Relaxed structures from a DFT study of the fcc Al(111) / C11b WSi2(110) junction

They can include metastable forms and reference structures, such as a clean host or a free molecule. Learned potentials proposed many of the starting structures, and made any amorphous part.

The stack (35 Al, 30 Si and 15 W atoms), relaxed in r2SCAN under constraints:
80
Lattice="7.6622 0 0 -3.8547 6.6219 0 0 0 34" pbc="T T F"
Al 3.272 0.636 6.5
Al 0.532 1.582 6.5
Al 5.455 2.528 6.5
Al 2.715 3.474 6.5
Al -0.025 4.42 6.5
Al -2.765 5.366 6.5
Al 2.157 6.312 6.5
Al 1.633 0.32 8.761
Al 6.556 1.266 8.761
Al 3.816 2.212 8.761
Al 1.076 3.158 8.761
Al -1.664 4.104 8.761
Al 3.258 5.05 8.761
Al 0.519 5.995 8.761
Al 0 0.005 11.043
Al 4.902 0.944 11.044
Al -0.575 2.824 11.041
Al 4.343 3.802 11.043
Al 1.615 4.721 11.045
Al 2.173 1.893 11.086
Al -1.108 5.678 11.052
Al 5.429 2.538 13.286
Al -0.002 4.378 13.313
Al -2.747 5.401 13.312
Al 3.329 0.652 13.396
Al 0.521 1.545 13.388
Al 2.685 3.517 13.382
Al 2.165 6.313 13.36
Al -1.674 4.105 15.521
Al 1.94 0.302 15.694
Al 6.227 1.29 15.657
Al 3.672 2.471 15.691
Al 0.871 2.911 15.727
Al 3.457 5.302 15.702
Al 0.651 5.727 15.666
Si -0.379 1.912 17.976
W 2.166 1.895 17.991
Si 4.746 1.901 17.987
Si 0.868 4.118 18.003
Si 3.45 4.092 17.99
Si -2.968 6.291 17.984
Si -0.424 6.307 17.973
W 2.153 6.312 17.988
W -1.673 4.104 18.155
Si 1.535 0.793 20.267
W 4.087 0.794 20.293
Si 6.639 0.792 20.266
W 0.261 2.993 20.298
Si 2.802 2.997 20.275
Si 5.352 2.993 20.303
Si -1.032 5.215 20.3
Si 1.518 5.211 20.276
W 4.058 5.212 20.3
Si -0.384 1.898 22.572
W 2.169 1.895 22.58
Si 4.719 1.892 22.577
W -1.671 4.104 22.582
Si 0.882 4.1 22.572
Si 3.437 4.107 22.573
Si -2.959 6.309 22.571
Si -0.4 6.315 22.578
W 2.15 6.313 22.58
Si 1.536 0.798 24.86
W 4.087 0.793 24.86
Si 6.638 0.787 24.86
W 0.248 3 24.86
Si 2.799 2.994 24.86
Si 5.359 3.005 24.86
Si -1.04 5.202 24.86
Si 1.52 5.213 24.86
W 4.071 5.207 24.86
Si -0.383 1.902 27.148
W 2.168 1.896 27.148
Si 4.718 1.891 27.148
W -1.671 4.104 27.148
Si 0.88 4.098 27.148
Si 3.44 4.109 27.148
Si -2.959 6.305 27.148
Si -0.399 6.316 27.148
W 2.152 6.311 27.148

The stack (34 Al, 30 Si and 15 W atoms), relaxed in r2SCAN under constraints:
79
Lattice="7.6622 0 0 -3.8547 6.6219 0 0 0 34" pbc="T T F"
Al 3.272 0.636 6.5
Al 0.532 1.582 6.5
Al 5.455 2.528 6.5
Al 2.715 3.474 6.5
Al -0.025 4.42 6.5
Al -2.765 5.366 6.5
Al 2.157 6.312 6.5
Al 1.633 0.32 8.761
Al 6.556 1.266 8.761
Al 3.816 2.212 8.761
Al 1.076 3.158 8.761
Al -1.664 4.104 8.761
Al 3.258 5.05 8.761
Al 0.519 5.995 8.761
Al 0 0.005 11.048
Al 4.923 0.947 11.037
Al 2.18 1.9 11.037
Al 4.362 3.776 11.041
Al 1.608 4.733 11.045
Al -1.124 5.671 11.045
Al -0.57 2.847 11.084
Al 3.279 0.649 13.328
Al 5.392 2.497 13.347
Al 2.712 3.505 13.329
Al -2.782 5.333 13.315
Al 2.199 6.304 13.325
Al 0.613 1.55 13.356
Al -0.011 4.5 13.36
Al 6.736 1.269 15.54
Al -1.745 3.977 15.547
Al 1.707 0.085 15.62
Al 1.013 3.358 15.577
Al 0.648 6.222 15.634
Al 3.578 2.244 15.67
Si -0.549 2.897 17.764
Si 0.682 0.687 17.884
Si 3.284 0.691 17.886
W 5.815 0.676 17.927
Si 4.573 2.934 17.894
W -1.835 5.13 17.923
Si 0.758 5.055 17.871
Si 3.281 5.112 17.869
W 2.026 2.876 17.955
Si 1.372 1.791 20.164
W 3.933 1.793 20.184
Si 6.479 1.795 20.152
W 0.083 3.997 20.178
Si 2.643 4.002 20.16
Si 5.197 4.006 20.162
Si -1.198 6.208 20.168
Si 1.353 6.201 20.162
W 3.907 6.209 20.187
Si 0.717 5.097 22.449
Si 0.734 0.685 22.457
Si 3.293 0.69 22.457
W 5.845 0.688 22.463
Si -0.547 2.897 22.453
W 2.005 2.894 22.463
Si 4.559 2.891 22.455
W -1.834 5.103 22.464
Si 3.275 5.105 22.457
Si 1.373 1.796 24.742
W 3.924 1.79 24.742
Si 6.474 1.785 24.742
W 0.085 3.998 24.742
Si 2.635 3.992 24.742
Si 5.196 4.003 24.742
Si -1.203 6.199 24.742
Si 1.357 6.21 24.742
W 3.908 6.205 24.742
Si 0.732 0.681 27.03
Si 3.292 0.692 27.03
W 5.843 0.687 27.03
Si -0.547 2.899 27.03
W 2.004 2.894 27.03
Si 4.555 2.888 27.03
W -1.835 5.101 27.03
Si 0.716 5.096 27.03
Si 3.276 5.107 27.03

The stack (34 Al, 30 Si and 15 W atoms), relaxed in r2SCAN under constraints:
79
Lattice="7.6622 0 0 -3.8547 6.6219 0 0 0 34" pbc="T T F"
Al 3.272 0.636 6.5
Al 0.532 1.582 6.5
Al 5.455 2.528 6.5
Al 2.715 3.474 6.5
Al -0.025 4.42 6.5
Al -2.765 5.366 6.5
Al 2.157 6.312 6.5
Al 1.633 0.32 8.761
Al 6.556 1.266 8.761
Al 3.816 2.212 8.761
Al 1.076 3.158 8.761
Al -1.664 4.104 8.761
Al 3.258 5.05 8.761
Al 0.519 5.995 8.761
Al 4.914 0.934 11.042
Al 2.166 1.915 11.036
Al 4.371 3.786 11.044
Al 3.798 6.621 11.031
Al -0.587 2.837 11.052
Al 1.628 4.722 11.051
Al -1.119 5.687 11.051
Al 3.244 0.693 13.329
Al 0.532 1.613 13.304
Al 2.783 3.49 13.346
Al -0.023 4.413 13.302
Al -2.742 5.367 13.322
Al 2.157 6.293 13.316
Al 5.444 2.478 13.35
Al 0.297 6.08 15.546
Al 1.56 0.542 15.618
Al 6.489 1.066 15.644
Al 1.232 3.325 15.564
Al -1.602 3.874 15.595
Al 3.489 5.058 15.676
Si -0.034 4.38 17.795
W 1.257 2.153 17.931
Si 3.801 2.164 17.859
Si 6.327 2.216 17.897
Si 2.51 4.348 17.904
Si -1.266 6.588 17.893
W 1.261 6.601 17.935
Si 3.801 6.585 17.871
W 5.059 4.393 17.966
Si 0.617 1.067 20.174
W 3.173 1.068 20.197
Si 5.728 1.075 20.171
W -0.663 3.278 20.188
Si 1.884 3.271 20.169
Si 4.437 3.273 20.166
Si -1.952 5.486 20.175
Si 0.601 5.482 20.161
W 3.149 5.485 20.191
W 1.252 2.174 22.474
Si 3.805 2.171 22.465
Si 6.363 2.178 22.458
Si -0.034 4.379 22.463
Si 2.522 4.384 22.46
W 5.075 4.382 22.472
Si -1.316 6.591 22.464
W 1.236 6.588 22.472
Si 3.788 6.586 22.464
Si 0.62 1.076 24.75
W 3.171 1.07 24.75
Si 5.722 1.065 24.75
W -0.668 3.278 24.75
Si 1.883 3.272 24.75
Si 4.444 3.283 24.75
Si -1.956 5.479 24.75
Si 0.605 5.491 24.75
W 3.156 5.485 24.75
W 1.252 2.174 27.038
Si 3.803 2.168 27.038
Si 6.363 2.18 27.038
Si -0.036 4.376 27.038
Si 2.524 4.387 27.038
W 5.075 4.381 27.038
Si -1.315 6.594 27.038
W 1.236 6.589 27.038
Si 3.787 6.583 27.038

The stack (33 Al, 30 Si and 15 W atoms), relaxed in r2SCAN under constraints:
78
Lattice="7.6622 0 0 -3.8547 6.6219 0 0 0 34" pbc="T T F"
Al 3.272 0.636 6.5
Al 0.532 1.582 6.5
Al 5.455 2.528 6.5
Al 2.715 3.474 6.5
Al -0.025 4.42 6.5
Al -2.765 5.366 6.5
Al 2.157 6.312 6.5
Al 1.633 0.32 8.761
Al 6.556 1.266 8.761
Al 3.816 2.212 8.761
Al 1.076 3.158 8.761
Al -1.664 4.104 8.761
Al 3.258 5.05 8.761
Al 0.519 5.995 8.761
Al 4.914 0.941 11.032
Al 2.173 1.908 11.035
Al -0.574 2.842 11.042
Al 4.361 3.781 11.025
Al 1.636 4.733 11.046
Al 3.805 6.611 11.024
Al -1.122 5.687 11.092
Al 3.28 0.74 13.345
Al 0.506 1.572 13.287
Al 5.451 2.517 13.314
Al 2.75 3.496 13.347
Al 0.021 4.367 13.319
Al -2.828 5.37 13.323
Al 2.164 6.347 13.304
Al 1.586 0.268 15.515
Al -1.579 4.078 15.493
Al 0.433 6.057 15.466
Al 1.23 3.034 15.582
Al 3.225 4.951 15.666
Si 3.968 1.519 17.724
Si -1.155 5.943 17.713
W 1.394 1.54 17.841
Si 6.485 1.555 17.758
Si 0.065 3.737 17.786
Si 2.681 3.699 17.813
Si 3.935 5.995 17.819
W 5.195 3.751 17.891
W 1.402 5.933 17.862
Si 0.761 0.435 20.082
W 3.312 0.431 20.099
Si 5.868 0.437 20.065
W -0.522 2.636 20.107
Si 2.03 2.634 20.081
Si 4.58 2.626 20.075
Si -1.809 4.847 20.067
Si 0.743 4.847 20.068
W 3.296 4.846 20.105
W 1.393 1.533 22.386
Si 3.946 1.529 22.365
Si 6.502 1.535 22.369
Si 0.107 3.739 22.368
Si 2.664 3.743 22.369
W 5.217 3.741 22.382
Si -1.174 5.949 22.365
W 1.378 5.947 22.383
Si 3.931 5.945 22.369
Si 0.762 0.434 24.657
W 3.313 0.429 24.657
Si 5.863 0.423 24.657
W -0.526 2.636 24.657
Si 2.024 2.631 24.657
Si 4.585 2.642 24.657
Si -1.815 4.838 24.657
Si 0.746 4.849 24.657
W 3.297 4.844 24.657
W 1.393 1.533 26.945
Si 3.944 1.527 26.945
Si 6.504 1.538 26.945
Si 0.105 3.734 26.945
Si 2.665 3.745 26.945
W 5.216 3.74 26.945
W 1.377 5.947 26.945
Si 3.928 5.942 26.945
Si -1.174 5.953 26.945

The stack (34 Al, 30 Si and 15 W atoms), relaxed in r2SCAN under constraints:
79
Lattice="7.6622 0 0 -3.8547 6.6219 0 0 0 34" pbc="T T F"
Al 3.272 0.636 6.5
Al 0.532 1.582 6.5
Al 5.455 2.528 6.5
Al 2.715 3.474 6.5
Al -0.025 4.42 6.5
Al -2.765 5.366 6.5
Al 2.157 6.312 6.5
Al 1.633 0.32 8.761
Al 6.556 1.266 8.761
Al 3.816 2.212 8.761
Al 1.076 3.158 8.761
Al -1.664 4.104 8.761
Al 3.258 5.05 8.761
Al 0.519 5.995 8.761
Al 4.924 0.948 11.044
Al 1.612 4.713 11.041
Al -1.136 5.692 11.038
Al 3.788 6.616 11.045
Al 2.189 1.885 11.053
Al -0.566 2.847 11.059
Al 4.353 3.782 11.056
Al 3.331 0.655 13.325
Al 0.536 1.576 13.309
Al -0.059 4.472 13.305
Al -2.785 5.413 13.348
Al 2.154 6.242 13.316
Al 5.526 2.534 13.386
Al 2.686 3.427 13.365
Al 6.675 0.858 15.635
Al 0.615 3.212 15.632
Al 1.93 0.601 15.67
Al 4.209 2.108 15.666
Al -1.82 4.455 15.657
Al 2.914 4.736 15.696
Si 5.594 1.554 17.845
Si 3.044 1.548 17.877
W 0.506 1.554 17.889
Si -0.761 3.757 17.866
Si 1.785 3.768 17.862
W 4.328 3.761 17.897
Si -2.061 5.956 17.868
W 0.487 5.969 17.946
Si 3.041 5.986 17.886
Si 4.975 0.448 20.138
Si -0.144 4.872 20.141
Si -0.13 0.456 20.156
W 2.416 0.455 20.171
W -1.415 2.659 20.167
Si 1.135 2.66 20.151
Si 3.696 2.66 20.152
Si -2.699 4.863 20.156
W 2.416 4.863 20.168
W 0.503 1.559 22.449
Si 3.056 1.555 22.442
Si 5.613 1.561 22.443
Si -0.783 3.762 22.441
Si 1.775 3.769 22.444
W 4.327 3.765 22.449
Si -2.064 5.977 22.445
W 0.488 5.973 22.445
Si 3.04 5.969 22.443
Si -0.129 0.463 24.728
W 2.422 0.457 24.728
Si 4.973 0.452 24.728
W -1.417 2.664 24.728
Si 1.134 2.659 24.728
Si 3.694 2.67 24.728
Si -2.705 4.866 24.728
Si -0.145 4.877 24.728
W 2.406 4.872 24.728
W 0.502 1.561 27.017
Si 3.053 1.555 27.017
Si 5.614 1.566 27.017
Si -0.786 3.763 27.017
Si 1.775 3.774 27.017
W 4.326 3.768 27.017
Si -2.064 5.981 27.017
W 0.487 5.975 27.017
Si 3.038 5.97 27.017

The stack (35 Al, 30 Si and 15 W atoms), relaxed in r2SCAN under constraints:
80
Lattice="7.6622 0 0 -3.8547 6.6219 0 0 0 34" pbc="T T F"
Al 3.272 0.636 6.5
Al 0.532 1.582 6.5
Al 5.455 2.528 6.5
Al 2.715 3.474 6.5
Al -0.025 4.42 6.5
Al -2.765 5.366 6.5
Al 2.157 6.312 6.5
Al 1.633 0.32 8.761
Al 6.556 1.266 8.761
Al 3.816 2.212 8.761
Al 1.076 3.158 8.761
Al -1.664 4.104 8.761
Al 3.258 5.05 8.761
Al 0.519 5.995 8.761
Al 2.159 1.891 11.043
Al 1.619 4.743 11.046
Al -1.122 5.672 11.026
Al 7.638 0.012 11.054
Al 4.936 0.961 11.052
Al -0.569 2.827 11.066
Al 4.37 3.777 11.053
Al 3.312 0.629 13.283
Al -0.037 4.405 13.323
Al -2.758 5.431 13.311
Al 0.572 1.65 13.399
Al 5.394 2.533 13.421
Al 2.721 3.5 13.389
Al 2.211 6.273 13.396
Al -1.078 5.726 15.523
Al 5.124 0.669 15.734
Al 2.622 1.903 15.697
Al -0.912 2.916 15.742
Al 4.23 4.175 15.709
Al 1.405 4.462 15.745
Al 0.284 0.36 15.776
Si 1.49 1.296 18.003
Si 4.028 1.304 18.008
W 6.605 1.307 18.026
Si 0.221 3.528 18.013
W 2.761 3.517 18.022
Si 5.332 3.518 18
Si 1.469 5.73 18.017
Si 4.042 5.711 18.03
W -1.074 5.719 18.168
W 0.849 0.209 20.324
Si 3.418 0.209 20.324
Si 5.968 0.207 20.304
Si -0.427 2.41 20.297
Si 2.132 2.411 20.296
W 4.683 2.41 20.321
Si -1.714 4.611 20.323
W 0.856 4.612 20.326
Si 3.398 4.614 20.304
Si 1.492 1.304 22.599
Si 4.052 1.311 22.602
W 6.602 1.308 22.607
Si 0.212 3.516 22.598
W 2.766 3.512 22.607
Si 5.316 3.509 22.603
W -1.075 5.721 22.608
Si 1.478 5.718 22.599
Si 4.035 5.725 22.598
W 0.86 0.203 24.886
Si 3.411 0.198 24.886
Si 5.972 0.209 24.886
Si -0.428 2.405 24.886
Si 2.133 2.416 24.886
W 4.684 2.41 24.886
Si -1.706 4.623 24.886
W 0.845 4.618 24.886
Si 3.396 4.612 24.886
Si 1.492 1.301 27.174
Si 4.052 1.312 27.174
W 6.603 1.307 27.174
Si 0.213 3.52 27.174
W 2.764 3.514 27.174
Si 5.315 3.508 27.174
W -1.075 5.721 27.174
Si 1.476 5.716 27.174
Si 4.036 5.727 27.174

One of the parted halves (35 Al atoms), relaxed in r2SCAN with the first 14 atoms held:
35
Lattice="7.6622 0 0 -3.8547 6.6219 0 0 0 34" pbc="T T F"
Al 3.272 0.636 6.5
Al 0.532 1.582 6.5
Al 5.455 2.528 6.5
Al 2.715 3.474 6.5
Al -0.025 4.42 6.5
Al -2.765 5.366 6.5
Al 2.157 6.312 6.5
Al 1.633 0.32 8.761
Al 6.556 1.266 8.761
Al 3.816 2.212 8.761
Al 1.076 3.158 8.761
Al -1.664 4.104 8.761
Al 3.258 5.05 8.761
Al 0.519 5.995 8.761
Al 0.005 0.016 11.043
Al 4.928 0.962 11.043
Al 2.188 1.907 11.043
Al -0.551 2.854 11.043
Al 4.37 3.799 11.042
Al 1.63 4.746 11.043
Al -1.109 5.691 11.043
Al 3.3 0.656 13.325
Al 0.559 1.602 13.325
Al 5.482 2.549 13.324
Al 2.741 3.494 13.324
Al 0.002 4.44 13.325
Al -2.738 5.387 13.324
Al 2.184 6.332 13.324
Al 1.661 0.347 15.622
Al 6.584 1.293 15.623
Al 3.844 2.239 15.623
Al 1.104 3.185 15.623
Al -1.636 4.131 15.623
Al 3.286 5.077 15.622
Al 0.547 6.023 15.622

One of the parted halves (30 Si and 15 W atoms), relaxed in r2SCAN with the first 18 atoms held:
45
Lattice="7.6622 0 0 -3.8547 6.6219 0 0 0 34" pbc="T T F"
Si 1.536 0.798 24.86
W 4.087 0.793 24.86
Si 6.638 0.787 24.86
W 0.248 3 24.86
Si 2.799 2.994 24.86
Si 5.359 3.005 24.86
Si -1.04 5.202 24.86
Si 1.52 5.213 24.86
W 4.071 5.207 24.86
Si -0.383 1.902 27.148
W 2.168 1.896 27.148
Si 4.718 1.891 27.148
W -1.671 4.104 27.148
Si 0.88 4.098 27.148
Si 3.44 4.109 27.148
Si -2.959 6.305 27.148
Si -0.399 6.316 27.148
W 2.152 6.311 27.148
Si -0.376 1.916 17.952
Si 4.709 1.876 17.952
Si 0.87 4.083 17.952
Si 3.447 4.123 17.952
Si -2.969 6.29 17.952
Si -0.392 6.331 17.952
W 2.166 1.895 18.113
W -1.673 4.103 18.113
W 2.15 6.31 18.113
Si 1.534 0.796 20.265
W 4.086 0.793 20.317
Si 6.638 0.788 20.265
W 0.247 3 20.317
Si 2.798 2.996 20.264
Si 5.357 3.004 20.265
Si -1.04 5.203 20.265
Si 1.518 5.211 20.265
W 4.07 5.207 20.318
Si -0.388 1.895 22.569
W 2.167 1.896 22.587
Si 4.722 1.898 22.569
W -1.672 4.104 22.587
Si 0.883 4.105 22.569
Si 3.436 4.102 22.569
Si -2.956 6.312 22.569
Si -0.403 6.31 22.569
W 2.151 6.311 22.587
